Relaxed structures: R-3m Y2C(0001) on P-3m1 TiSe2(0001)

1 cell of Y2C(0001) on 1 of TiSe2(0001), with [11-20] along [11-20]; the film is strained by −1.8% and −1.8% in the plane and +1.4% along its normal. The learned potential PET-MAD placed the film on the substrate, for up to three pairs of terminations. DFT then relaxed up to 6 Å on each side of the interface, with the rest of the substrate held and the rest of the film rigid, and the same atoms of each slab alone.

The interface (2 C, 4 Se, 2 Ti and 4 Y atoms), relaxed in r2SCAN+rVV10:
12
Lattice="3.5461 0 0 -1.7731 3.0711 0 0 0 33.6" pbc="T T F"
Se 1.771 1.024 6.756
Ti 1.765 3.06 8.275
Se -0.003 2.05 9.796
Se 1.774 1.017 12.753
Ti -1.762 3.058 14.23
Se 0.011 2.034 15.861
Y -1.759 3.056 17.984
C 1.788 1.008 19.323
Y 0.013 2.033 20.684
Y 1.728 1.036 24.091
C -0.05 2.062 25.482
Y 3.5 0.013 26.807

The slab of P-3m1 TiSe2(0001) alone (4 Se and 2 Ti atoms), relaxed in r2SCAN+rVV10:
6
Lattice="3.5461 0 0 -1.7731 3.0711 0 0 0 22.4" pbc="T T F"
Se 1.771 1.024 6.69
Ti 1.765 3.06 8.209
Se -0.003 2.05 9.73
Se 1.767 1.028 12.799
Ti 1.768 3.071 14.317
Se -0.01 2.055 15.84

The strained slab of R-3m Y2C(0001) alone (2 C and 4 Y atoms), relaxed in r2SCAN+rVV10:
6
Lattice="3.5461 0 0 -1.7731 3.0711 0 0 0 22.4" pbc="T T F"
Y -1.758 3.053 6.873
C 1.782 1.008 8.128
Y 0.012 2.03 9.572
Y 1.771 1.008 12.908
C -0.007 2.034 14.299
Y 1.769 3.056 15.623
